Relaxed structures from a DFT study of InMe3 adsorbed on amorphous Si3N4 with 4.3 NH2 and 4.3 NH per nm²

They can include metastable forms and reference structures, such as a clean host or a free molecule. Learned potentials proposed many of the starting structures, and made any amorphous part.

A slab (C3H37InN46Si31), relaxed in r2SCAN+rVV10 with the first 39 atoms held:
118
Lattice="10.7284 0 0 0.5929 10.8538 0 0 0 30" pbc="T T F"
H 2.188 4.547 5
H 5.754 2.33 5.18
H 10.494 4.261 5.169
H 3.997 7.335 5.398
H 6.981 8.052 5.417
H 3.483 2.948 5.589
H 6.258 10.457 5.727
H 5.228 4.859 5.786
Si 1.007 4.577 5.898
H 1.956 8.568 6.009
H 10.335 1.802 6.179
N 3.734 6.919 6.282
Si 5.192 1.868 6.478
N 3.711 2.662 6.536
N 8.811 6.255 6.483
H 2.967 10.382 6.474
N 5.474 0.144 6.553
H 8.732 0.884 6.606
H 11.187 8.916 6.608
N 0.959 6.191 6.706
Si 7.428 7.49 6.714
N 8.138 0.096 6.828
Si 4.791 5.75 6.882
Si 2.231 7.385 6.867
N 10.335 8.554 7.019
N 1.193 3.546 7.276
Si 10.277 6.88 7.401
N 3.258 10.443 7.433
Si 10.619 2.415 7.501
N 6.178 6.616 7.522
Si 6.697 0.455 7.707
N 6.376 2.136 7.84
Si 2.889 3.427 7.774
Si 9.291 9.658 7.783
Si 8.696 4.95 7.914
N 7.897 8.588 7.904
N 9.094 3.269 7.985
N 3.942 4.813 8.137
N 2.371 7.853 8.543
Si 2.264 0.794 8.616
N 0.545 1.14 8.557
Si 3.49 9.262 8.63
Si 7.494 3.031 8.838
N 9.802 5.959 8.788
N 7.276 4.744 8.895
N 3.076 2.263 8.999
N 4.981 8.623 8.999
Si 6.638 8.921 9.042
Si 6.426 6.205 9.22
N 7.103 10.534 9.34
N 9.647 10.535 9.305
Si 3.929 5.093 9.822
N 3.433 10.56 9.807
Si 10.529 0.269 9.89
Si 1.968 7.076 10.098
N 7.024 7.599 10.116
N 5.012 6.283 10.243
N 2.309 5.347 10.296
N 7.781 2.46 10.458
Si 10.028 5.753 10.452
Si 8.43 10.348 10.502
Si 3.656 2.446 10.621
N 4.639 3.787 10.593
Si 4.711 7.945 10.623
N 0.974 9.682 10.597
N 10.515 4.115 10.838
N 0.386 7.055 10.75
N 3.035 7.993 11.143
N 4.736 1.268 11.246
N 10.479 1.358 11.257
Si 9.415 2.762 11.28
N 8.977 8.872 11.337
Si 4.374 10.707 11.271
Si 1.447 4.244 11.355
Si 10.644 8.582 11.407
Si 6.444 1.776 11.548
H 5.104 4.005 11.469
N 8.727 6.04 11.524
N 2.22 2.706 11.58
Si 7.928 7.535 11.556
N 5.247 9.278 11.602
Si 2.145 9.373 11.838
N 7.376 0.386 11.893
Si 1.259 1.404 12.227
H 8.586 5.34 12.246
N 2.932 10.843 12.311
H 5.832 9.144 12.422
H 7.854 10.671 12.72
N 6.191 2.873 12.829
H 1.548 6.035 12.839
N 8.995 3.193 12.91
N 0.856 8.818 12.864
N 1.472 5.026 12.962
H 4.854 5.693 13.029
H 6.858 3.565 13.127
N 7.112 7.763 13.056
H 8.414 2.504 13.375
H 5.373 2.808 13.414
H 6.405 7.103 13.366
H 9.856 3.22 13.455
H 0.598 4.879 13.462
H 0.937 8.192 13.652
N 0.727 1.86 13.803
H 7.725 7.98 13.831
C 4.578 5.965 14.051
H 4.277 7.015 14.063
H 10.732 1.253 14.171
H 3.634 1.946 14.219
H 1.476 1.911 14.484
H 5.45 5.839 14.699
In 2.974 4.664 14.776
C 3.624 2.587 15.105
H 4.642 2.617 15.506
H 3.011 2.095 15.866
H 1.236 6.505 15.913
H 0.585 4.876 16.157
C 1.499 5.476 16.168
H 1.875 5.478 17.193

A slab (C3H37InN46Si31), relaxed in r2SCAN+rVV10 with the first 39 atoms held:
118
Lattice="10.7284 0 0 0.5929 10.8538 0 0 0 30" pbc="T T F"
H 2.188 4.547 5
H 5.754 2.33 5.18
H 10.494 4.261 5.169
H 3.997 7.335 5.398
H 6.981 8.052 5.417
H 3.483 2.948 5.589
H 6.258 10.457 5.727
H 5.228 4.859 5.786
Si 1.007 4.577 5.898
H 1.956 8.568 6.009
H 10.335 1.802 6.179
N 3.734 6.919 6.282
Si 5.192 1.868 6.478
N 3.711 2.662 6.536
N 8.811 6.255 6.483
H 2.967 10.382 6.474
N 5.474 0.144 6.553
H 8.732 0.884 6.606
H 11.187 8.916 6.608
N 0.959 6.191 6.706
Si 7.428 7.49 6.714
N 8.138 0.096 6.828
Si 4.791 5.75 6.882
Si 2.231 7.385 6.867
N 10.335 8.554 7.019
N 1.193 3.546 7.276
Si 10.277 6.88 7.401
N 3.258 10.443 7.433
Si 10.619 2.415 7.501
N 6.178 6.616 7.522
Si 6.697 0.455 7.707
N 6.376 2.136 7.84
Si 2.889 3.427 7.774
Si 9.291 9.658 7.783
Si 8.696 4.95 7.914
N 7.897 8.588 7.904
N 9.094 3.269 7.985
N 3.942 4.813 8.137
N 2.371 7.853 8.543
Si 2.265 0.794 8.616
N 0.545 1.14 8.556
Si 3.49 9.261 8.63
Si 7.494 3.031 8.838
N 9.802 5.96 8.788
N 7.276 4.744 8.895
N 3.076 2.263 8.999
N 4.981 8.623 8.999
Si 6.638 8.921 9.042
Si 6.426 6.205 9.22
N 7.103 10.534 9.34
N 9.647 10.536 9.305
Si 3.929 5.093 9.822
N 3.433 10.56 9.807
Si 10.529 0.269 9.889
Si 1.968 7.076 10.098
N 7.025 7.599 10.115
N 5.012 6.284 10.243
N 2.309 5.348 10.296
N 7.781 2.46 10.457
Si 10.028 5.753 10.453
Si 8.43 10.35 10.502
Si 3.657 2.446 10.621
N 4.64 3.787 10.592
Si 4.711 7.945 10.623
N 0.975 9.681 10.595
N 10.515 4.114 10.836
N 0.386 7.054 10.752
N 3.035 7.993 11.143
N 4.737 1.268 11.247
N 10.48 1.357 11.257
Si 9.415 2.761 11.279
N 8.977 8.873 11.335
Si 4.374 10.706 11.271
Si 1.446 4.244 11.354
Si 10.644 8.583 11.406
Si 6.444 1.777 11.548
H 5.103 4.005 11.469
N 8.726 6.04 11.523
N 2.221 2.707 11.58
Si 7.929 7.536 11.555
N 5.247 9.278 11.602
Si 2.145 9.373 11.836
N 7.376 0.387 11.894
Si 1.26 1.404 12.227
H 8.589 5.343 12.249
N 2.933 10.843 12.311
H 5.835 9.145 12.421
H 7.854 10.671 12.72
N 6.192 2.875 12.827
H 1.525 6.034 12.84
N 8.995 3.189 12.91
N 0.856 8.82 12.863
N 1.468 5.023 12.962
H 4.866 5.676 13.013
H 6.861 3.565 13.126
N 7.115 7.768 13.056
H 8.411 2.5 13.372
H 5.375 2.81 13.414
H 6.411 7.106 13.368
H 9.856 3.21 13.456
H 0.6 4.859 13.467
H 0.937 8.194 13.651
N 0.73 1.862 13.804
H 7.731 7.985 13.829
C 4.593 5.957 14.033
H 4.304 7.01 14.038
H 10.742 1.25 14.177
H 3.636 1.957 14.21
H 1.481 1.924 14.481
H 5.465 5.824 14.681
In 2.98 4.674 14.766
C 3.628 2.597 15.096
H 4.646 2.629 15.494
H 3.018 2.106 15.86
H 1.229 6.512 15.894
H 0.604 4.879 16.168
C 1.51 5.491 16.162
H 1.896 5.514 17.183

A slab (C3H37InN46Si31), relaxed in r2SCAN+rVV10 with the first 39 atoms held:
118
Lattice="10.7284 0 0 0.5929 10.8538 0 0 0 30" pbc="T T F"
H 2.188 4.547 5
H 5.754 2.33 5.18
H 10.494 4.261 5.169
H 3.997 7.335 5.398
H 6.981 8.052 5.417
H 3.483 2.948 5.589
H 6.258 10.457 5.727
H 5.228 4.859 5.786
Si 1.007 4.577 5.898
H 1.956 8.568 6.009
H 10.335 1.802 6.179
N 3.734 6.919 6.282
Si 5.192 1.868 6.478
N 3.711 2.662 6.536
N 8.811 6.255 6.483
H 2.967 10.382 6.474
N 5.474 0.144 6.553
H 8.732 0.884 6.606
H 11.187 8.916 6.608
N 0.959 6.191 6.706
Si 7.428 7.49 6.714
N 8.138 0.096 6.828
Si 4.791 5.75 6.882
Si 2.231 7.385 6.867
N 10.335 8.554 7.019
N 1.193 3.546 7.276
Si 10.277 6.88 7.401
N 3.258 10.443 7.433
Si 10.619 2.415 7.501
N 6.178 6.616 7.522
Si 6.697 0.455 7.707
N 6.376 2.136 7.84
Si 2.889 3.427 7.774
Si 9.291 9.658 7.783
Si 8.696 4.95 7.914
N 7.897 8.588 7.904
N 9.094 3.269 7.985
N 3.942 4.813 8.137
N 2.371 7.853 8.543
Si 2.257 0.792 8.62
N 0.535 1.142 8.57
Si 3.487 9.26 8.629
Si 7.495 3.031 8.841
N 9.803 5.947 8.783
N 7.273 4.743 8.889
N 3.078 2.256 8.991
N 4.98 8.627 8.999
Si 6.638 8.921 9.038
Si 6.43 6.204 9.219
N 7.101 10.534 9.339
N 9.646 10.517 9.32
Si 3.93 5.091 9.823
N 3.414 10.552 9.814
Si 10.513 0.291 9.911
Si 1.969 7.06 10.086
N 7.032 7.602 10.111
N 5.017 6.282 10.25
N 2.309 5.345 10.285
Si 10.034 5.749 10.45
N 7.78 2.471 10.465
Si 8.417 10.341 10.512
Si 3.648 2.446 10.615
N 4.64 3.783 10.59
Si 4.712 7.945 10.615
N 11.099 7.079 10.679
N 0.947 9.718 10.662
N 10.525 4.127 10.869
N 3.033 7.985 11.133
N 4.726 1.265 11.241
N 10.466 1.371 11.287
Si 9.418 2.787 11.303
Si 4.363 10.704 11.277
Si 1.459 4.274 11.403
Si 10.631 8.562 11.382
N 8.964 8.875 11.386
Si 6.434 1.779 11.542
H 5.1 3.993 11.473
N 8.722 6.035 11.508
N 2.22 2.7 11.567
Si 7.918 7.522 11.561
N 5.243 9.275 11.602
Si 2.153 9.351 11.832
N 7.35 0.383 11.884
Si 1.265 1.419 12.24
H 8.625 5.367 12.266
N 2.917 10.825 12.329
H 5.785 9.126 12.448
H 7.892 10.714 12.746
N 6.17 2.888 12.819
N 8.982 3.208 12.931
N 1.49 5.118 12.918
N 0.906 8.609 12.874
H 2.382 5.552 13.125
N 7.055 7.671 13.054
H 6.936 3.428 13.195
H 1.132 7.65 13.15
H 6.436 6.911 13.31
H 9.811 3.495 13.442
H 8.583 2.442 13.464
H 5.443 2.686 13.488
H 1.203 4.577 13.726
H 9.005 0.4 13.815
N 0.816 1.907 13.831
H 7.661 7.862 13.845
H 10.775 1.397 14.25
H 9.741 6.712 14.36
H 1.591 1.881 14.483
C 9.496 10.829 14.815
H 8.461 10.498 14.939
In 10.889 9.147 15.058
H 2.716 10.131 15.225
C 9.938 7.182 15.328
H 9.084 0.759 15.557
H 10.588 6.508 15.889
H 8.993 7.254 15.874
C 2.113 9.562 15.936
H 2.646 8.639 16.175
H 2.023 10.145 16.855

A slab (C3H37InN46Si31), relaxed in r2SCAN+rVV10 with the first 39 atoms held:
118
Lattice="10.7284 0 0 0.5929 10.8538 0 0 0 30" pbc="T T F"
H 2.188 4.547 5
H 5.754 2.33 5.18
H 10.494 4.261 5.169
H 3.997 7.335 5.398
H 6.981 8.052 5.417
H 3.483 2.948 5.589
H 6.258 10.457 5.727
H 5.228 4.859 5.786
Si 1.007 4.577 5.898
H 1.956 8.568 6.009
H 10.335 1.802 6.179
N 3.734 6.919 6.282
Si 5.192 1.868 6.478
N 3.711 2.662 6.536
N 8.811 6.255 6.483
H 2.967 10.382 6.474
N 5.474 0.144 6.553
H 8.732 0.884 6.606
H 11.187 8.916 6.608
N 0.959 6.191 6.706
Si 7.428 7.49 6.714
N 8.138 0.096 6.828
Si 4.791 5.75 6.882
Si 2.231 7.385 6.867
N 10.335 8.554 7.019
N 1.193 3.546 7.276
Si 10.277 6.88 7.401
N 3.258 10.443 7.433
Si 10.619 2.415 7.501
N 6.178 6.616 7.522
Si 6.697 0.455 7.707
N 6.376 2.136 7.84
Si 2.889 3.427 7.774
Si 9.291 9.658 7.783
Si 8.696 4.95 7.914
N 7.897 8.588 7.904
N 9.094 3.269 7.985
N 3.942 4.813 8.137
N 2.371 7.853 8.543
Si 2.252 0.798 8.612
N 0.533 1.146 8.569
Si 3.466 9.263 8.645
Si 7.494 3.032 8.842
N 9.798 5.958 8.785
N 7.275 4.748 8.896
N 3.083 2.254 8.985
N 4.972 8.652 8.988
Si 6.622 8.936 9.005
Si 6.408 6.201 9.217
N 7.101 10.536 9.339
N 9.646 10.522 9.303
Si 3.924 5.075 9.823
N 3.377 10.57 9.832
Si 10.518 0.266 9.898
Si 1.998 7.066 10.098
N 4.998 6.27 10.222
N 6.924 7.648 10.151
N 2.31 5.34 10.285
N 7.779 2.46 10.462
Si 10.057 5.75 10.45
Si 8.429 10.3 10.49
Si 3.651 2.431 10.61
N 4.638 3.771 10.6
Si 4.797 7.943 10.621
N 0.957 9.684 10.614
N 0.405 7.058 10.71
N 10.534 4.11 10.829
N 3.083 8.009 11.121
N 4.723 1.241 11.23
N 10.447 1.346 11.282
Si 9.423 2.787 11.277
N 8.961 8.823 11.306
Si 4.337 10.697 11.28
Si 1.466 4.262 11.399
Si 10.634 8.548 11.397
Si 6.434 1.751 11.531
N 2.211 2.671 11.549
H 5.07 3.994 11.492
N 8.746 6.042 11.509
Si 7.891 7.493 11.567
N 5.221 9.282 11.69
Si 2.127 9.319 11.829
N 7.274 0.288 11.864
H 6.181 9.561 11.87
H 8.519 5.288 12.15
Si 1.234 1.42 12.224
N 2.903 10.798 12.379
N 6.214 2.843 12.817
H 8.159 10.832 12.778
N 8.999 3.257 12.895
N 1.506 5.042 12.932
N 0.851 8.75 12.857
N 6.984 7.422 13.006
H 6.929 3.5 13.089
H 2.157 5.805 13.053
H 6.209 8.013 13.259
H 9.835 3.548 13.392
H 8.552 2.545 13.46
H 5.544 2.635 13.54
H 0.959 8.013 13.54
H 3.846 7.653 13.59
N 0.796 1.955 13.797
H 1.472 4.465 13.76
H 7.38 6.952 13.804
H 5.231 0.483 14.262
H 0.093 1.405 14.274
H 1.582 2.044 14.431
H 4.043 1.751 14.627
C 3.744 8.014 14.613
In 3.37 10.17 14.788
C 4.408 0.763 14.922
H 2.924 7.479 15.098
H 4.663 7.763 15.151
H 0.679 10.274 15.392
H 4.795 0.837 15.941
C 1.567 10.502 15.985
H 0.883 0.653 16.402
H 1.59 9.797 16.821

A slab (C3H37InN46Si31), relaxed in r2SCAN+rVV10 with the first 39 atoms held:
118
Lattice="10.7284 0 0 0.5929 10.8538 0 0 0 30" pbc="T T F"
H 2.188 4.547 5
H 5.754 2.33 5.18
H 10.494 4.261 5.169
H 3.997 7.335 5.398
H 6.981 8.052 5.417
H 3.483 2.948 5.589
H 6.258 10.457 5.727
H 5.228 4.859 5.786
Si 1.007 4.577 5.898
H 1.956 8.568 6.009
H 10.335 1.802 6.179
N 3.734 6.919 6.282
Si 5.192 1.868 6.478
N 3.711 2.662 6.536
N 8.811 6.255 6.483
H 2.967 10.382 6.474
N 5.474 0.144 6.553
H 8.732 0.884 6.606
H 11.187 8.916 6.608
N 0.959 6.191 6.706
Si 7.428 7.49 6.714
N 8.138 0.096 6.828
Si 4.791 5.75 6.882
Si 2.231 7.385 6.867
N 10.335 8.554 7.019
N 1.193 3.546 7.276
Si 10.277 6.88 7.401
N 3.258 10.443 7.433
Si 10.619 2.415 7.501
N 6.178 6.616 7.522
Si 6.697 0.455 7.707
N 6.376 2.136 7.84
Si 2.889 3.427 7.774
Si 9.291 9.658 7.783
Si 8.696 4.95 7.914
N 7.897 8.588 7.904
N 9.094 3.269 7.985
N 3.942 4.813 8.137
N 2.371 7.853 8.543
Si 2.187 0.779 8.6
N 0.488 1.142 8.568
Si 3.467 9.245 8.601
Si 7.499 3.033 8.846
N 9.809 5.981 8.789
N 7.274 4.75 8.891
N 3.073 2.205 8.988
N 4.983 8.707 9.036
Si 6.641 8.954 9.032
Si 6.411 6.204 9.224
N 9.649 10.519 9.315
N 7.117 10.552 9.35
Si 3.943 5.057 9.835
N 3.157 10.487 9.794
Si 10.489 0.287 9.943
Si 1.999 7.069 10.12
N 6.942 7.64 10.153
N 2.335 5.348 10.315
N 5.003 6.278 10.251
Si 10.08 5.775 10.446
N 7.821 2.477 10.469
Si 8.435 10.328 10.513
Si 3.682 2.331 10.625
N 4.648 3.711 10.56
Si 4.803 7.988 10.643
N 10.555 4.135 10.801
N 0.435 7.074 10.816
N 0.875 9.71 10.782
N 3.076 8.068 11.055
Si 2.512 9.702 11.121
N 10.512 1.385 11.305
Si 9.471 2.804 11.286
N 8.956 8.849 11.334
N 4.78 1.237 11.38
H 5.118 3.931 11.438
Si 1.472 4.238 11.39
N 8.725 6.018 11.452
Si 7.936 7.508 11.541
Si 6.507 1.8 11.58
N 2.253 2.685 11.578
Si 10.64 8.544 11.6
N 5.285 9.198 11.842
N 7.453 0.404 11.91
H 8.574 5.331 12.18
Si 1.304 1.432 12.311
N 2.917 10.778 12.423
Si 4.757 10.769 12.353
H 5.902 8.806 12.566
H 7.918 10.67 12.721
N 6.293 2.949 12.831
N 9.097 3.274 12.921
N 1.349 4.84 13.02
H 0.959 5.775 13.109
N 7.127 7.548 13.086
H 7.087 3.472 13.174
H 9.896 3.758 13.321
H 6.493 6.783 13.291
N 10.983 8.503 13.274
H 3.603 6.905 13.363
H 8.857 2.506 13.537
H 5.56 2.811 13.507
H 2.216 4.815 13.543
H 10.283 9.049 13.77
N 1.061 1.872 13.935
H 7.783 7.626 13.855
C 4.694 0.146 14.128
H 0.913 2.852 14.135
H 5.766 0.311 14.257
C 3.587 7.428 14.318
In 2.078 8.984 14.264
H 4.168 1.013 14.539
H 4.575 7.835 14.527
H 0.61 1.262 14.597
H 5.008 10.135 14.734
H 3.319 6.735 15.12
C 1.6 10.179 16.018
H 0.598 10.611 15.963
H 1.733 0.122 16.174
H 1.626 9.52 16.888

A slab (C3H37InN46Si31), relaxed in r2SCAN+rVV10 with the first 39 atoms held:
118
Lattice="10.7284 0 0 0.5929 10.8538 0 0 0 30" pbc="T T F"
H 2.188 4.547 5
H 5.754 2.33 5.18
H 10.494 4.261 5.169
H 3.997 7.335 5.398
H 6.981 8.052 5.417
H 3.483 2.948 5.589
H 6.258 10.457 5.727
H 5.228 4.859 5.786
Si 1.007 4.577 5.898
H 1.956 8.568 6.009
H 10.335 1.802 6.179
N 3.734 6.919 6.282
Si 5.192 1.868 6.478
N 3.711 2.662 6.536
N 8.811 6.255 6.483
H 2.967 10.382 6.474
N 5.474 0.144 6.553
H 8.732 0.884 6.606
H 11.187 8.916 6.608
N 0.959 6.191 6.706
Si 7.428 7.49 6.714
N 8.138 0.096 6.828
Si 4.791 5.75 6.882
Si 2.231 7.385 6.867
N 10.335 8.554 7.019
N 1.193 3.546 7.276
Si 10.277 6.88 7.401
N 3.258 10.443 7.433
Si 10.619 2.415 7.501
N 6.178 6.616 7.522
Si 6.697 0.455 7.707
N 6.376 2.136 7.84
Si 2.889 3.427 7.774
Si 9.291 9.658 7.783
Si 8.696 4.95 7.914
N 7.897 8.588 7.904
N 9.094 3.269 7.985
N 3.942 4.813 8.137
N 2.371 7.853 8.543
Si 2.216 0.771 8.622
N 0.492 1.077 8.569
Si 3.522 9.24 8.616
Si 7.534 2.999 8.787
N 9.817 5.956 8.78
N 7.29 4.711 8.923
N 3.051 2.232 9.015
N 5.037 8.66 9.051
Si 6.733 8.969 9.142
Si 6.485 6.218 9.228
N 7.019 10.67 9.291
N 9.567 10.448 9.4
Si 3.975 5.036 9.841
N 3.318 10.497 9.826
Si 10.499 0.131 9.921
Si 1.951 6.998 10.1
N 7.127 7.606 10.149
N 8.089 2.158 10.207
N 5.066 6.243 10.248
Si 7.704 0.416 10.29
N 2.341 5.282 10.303
Si 10.014 5.672 10.436
N 4.655 3.707 10.617
Si 4.729 7.89 10.617
Si 3.662 2.375 10.651
N 10.565 4.033 10.727
N 0.847 9.551 10.734
N 0.383 6.951 10.838
N 3.04 7.905 11.129
Si 9.53 2.671 11.156
N 10.537 1.252 11.271
Si 4.264 10.586 11.278
N 4.575 1.135 11.377
Si 1.444 4.182 11.37
N 8.641 5.82 11.425
H 5.136 3.877 11.495
N 2.22 2.634 11.628
Si 10.547 8.418 11.607
N 5.224 9.211 11.624
Si 7.911 7.357 11.685
Si 2.135 9.235 11.804
N 7.278 0.297 11.947
H 8.472 5.062 12.073
N 8.992 8.559 12.066
Si 1.286 1.29 12.204
H 8.078 10.207 12.313
N 2.87 10.698 12.354
Si 5.881 1.133 12.546
H 6.894 3.275 12.507
H 5.547 8.994 12.558
N 9.033 3.13 12.751
N 6.129 2.799 12.971
N 1.252 4.754 13.007
H 6.163 6.352 12.956
N 6.748 7.178 12.978
N 1.009 8.62 13.018
H 0.807 5.661 13.081
H 8.553 2.463 13.338
H 9.689 3.713 13.258
H 1.285 7.766 13.493
H 2.097 4.755 13.564
N 0.746 1.396 13.895
H 7.152 7.273 13.9
H 10.716 2.06 14.018
H 6.218 2.969 13.963
C 5.337 0.308 14.139
H 8.38 0.227 14.233
H 6.179 10.1 14.173
H 4.26 0.405 14.295
H 1.507 1.677 14.508
In 0.712 10.113 14.698
H 5.848 0.768 14.99
H 8.806 9.556 15.093
C 9.36 10.494 15.065
H 3.276 9.408 15.262
C 2.431 9.629 15.916
H 8.622 0.177 16.004
H 2.235 8.758 16.544
H 2.707 10.458 16.57
